Relaxed structures from a DFT study of the aqueous cleavage of the In-N bond of In(OH)2(H2O)-NHIn(OH)2(H2O) (a cluster model of InN) by H3PO4; 3 further explicit waters

They can include metastable forms and fragments. Learned potentials proposed many of the starting structures.

The reactants' complex (18 H, 2 In, 1 N, 13 O and 1 P atoms, singlet), relaxed in B3LYP-D4 in a continuum of water:
35
pbc="F F F"
O -1.046 -2.279 -1.513
In -0.896 -0.166 -1.879
O -1.953 -0.286 -3.649
O 1.296 -0.352 -1.752
N -1.706 0.519 0.029
In -1.169 -0.561 1.814
O -0.485 1.296 2.881
O -2.071 -1.244 3.524
O -1.86 -2.49 0.878
O 3.159 3.174 0.925
P 1.795 2.48 0.355
O 1.559 3.025 -1.046
O 2.049 0.964 0.327
O 0.745 2.897 1.37
O 0.935 -1.045 1.531
O -0.281 1.951 -2.471
O 1.312 -2.798 -0.496
H -1.514 -2.74 -2.224
H -1.579 -2.506 -0.111
H 1.635 0.227 -0.983
H 1.528 -1.267 -1.473
H -1.432 1.499 0.155
H 0.053 1.937 2.276
H -1.967 -0.585 4.227
H -1.484 -3.281 1.295
H -2.727 0.526 -0.056
H 3.929 3.017 0.354
H -1.898 0.56 -4.118
H 0.071 1.105 3.652
H 1.088 -1.775 0.873
H 1.396 -0.231 1.137
H 0.44 2.386 -1.888
H -1.032 2.564 -2.479
H 0.412 -2.836 -0.93
H 1.699 -3.685 -0.536

The products' complex (18 H, 2 In, 1 N, 13 O and 1 P atoms, singlet), relaxed in B3LYP-D4 in a continuum of water:
35
pbc="F F F"
O -1.397 0.106 4.338
In -0.751 0.039 2.399
O 1.141 0.886 2.212
O -2.084 0.751 0.956
N -0.285 -1.95 1.581
In 1.302 0.65 -1.375
O 1.116 2.292 0.053
O 2.757 0.792 -2.802
O -0.24 1.696 -2.584
O 0.092 -1.076 -1.252
P -1.286 -1.425 -1.943
O -1.57 -0.42 -3.052
O -2.377 -1.239 -0.775
O -1.33 -2.87 -2.345
O 2.564 -0.262 0.249
O 2.131 -2.826 -0.564
O -1.43 2.895 -0.446
H -2.329 -0.162 4.379
H -0.846 0.919 -2.865
H -2.958 0.877 1.359
H -2.258 -0.438 -0.179
H 0.531 -2.378 2.026
H 0.219 2.713 -0.045
H 3.586 0.43 -2.455
H -0.79 2.248 -1.977
H -0.074 -1.807 0.582
H -1.065 -2.609 1.65
H 1.48 1.239 3.048
H 1.134 1.888 0.984
H 2.524 -1.247 0.133
H 2.148 -0.025 1.122
H 2.726 -3.073 -1.288
H 1.353 -2.41 -0.996
H -1.973 3.668 -0.235
H -1.765 2.13 0.111

An intermediate (18 H, 2 In, 1 N, 13 O and 1 P atoms, singlet), relaxed in B3LYP-D4 in a continuum of water:
35
pbc="F F F"
O -0.688 0.862 -2.725
In 1.237 0.54 -1.504
O 2.222 1.243 -3.167
O 0.448 -1.516 -1.643
N 0.391 1.622 0.174
In -0.105 0.391 1.877
O -0.025 -1.8 1.607
O -0.345 0.929 3.836
O 2.16 0.256 2.152
O -4.192 -0.971 0.246
P -2.669 -0.507 -0.037
O -2.788 0.465 -1.195
O -1.829 -1.745 -0.35
O -2.177 0.162 1.264
O 2.881 -0.171 -0.297
O 2.125 -2.609 0.216
O -2.249 3.075 -0.598
H -0.765 1.776 -3.042
H 3.176 1.241 -2.996
H -0.464 -1.588 -1.218
H 1.02 -2.124 -1.117
H -0.441 2.156 -0.111
H 0.823 -2.141 1.213
H -1.29 0.951 4.05
H 2.441 -0.48 2.718
H 2.568 0.09 1.233
H -4.275 -1.598 0.983
H -1.508 0.698 -2.163
H -0.725 -1.977 0.914
H 3.744 0.108 -0.635
H 1.088 2.311 0.472
H 2.766 -3.327 0.325
H 2.631 -1.76 0.04
H -2.652 3.293 0.256
H -2.533 2.146 -0.78

An intermediate (18 H, 2 In, 1 N, 13 O and 1 P atoms, singlet), relaxed in B3LYP-D4 in a continuum of water:
35
pbc="F F F"
O -3.447 -2.797 1.636
In -2.348 -1.371 0.667
O -3.323 -0.124 -0.668
O -1.621 0 2.208
N -0.458 -1.971 -0.132
In 1.014 -0.321 -0.228
O 2.566 -2.293 2.317
O 0.963 -0.167 1.898
O 2.699 -1.849 -0.307
O -1.905 0.918 -2.532
P -0.395 1.247 -2.163
O 0.029 2.43 -2.996
O 0.494 -0.014 -2.372
O -0.308 1.463 -0.622
O 2.75 1.087 -0.367
O -1.992 2.433 1.186
O 2.536 2.983 -2.19
H -4.35 -2.472 1.774
H 2.045 -3.06 2.598
H -0.6 -0.036 2.196
H 2.493 -2.613 -0.87
H -0.592 -2.357 -1.071
H 1.93 -1.523 2.325
H 1.416 0.632 2.206
H 2.756 -2.197 0.63
H -0.077 -2.732 0.437
H -2.454 0.463 -1.791
H -4.121 -0.548 -1.019
H -1.843 0.936 1.927
H 2.678 1.816 -1.062
H 3.592 0.633 -0.531
H -2.877 2.52 0.801
H -1.404 2.16 0.428
H 2.547 3.86 -1.778
H 1.608 2.863 -2.534
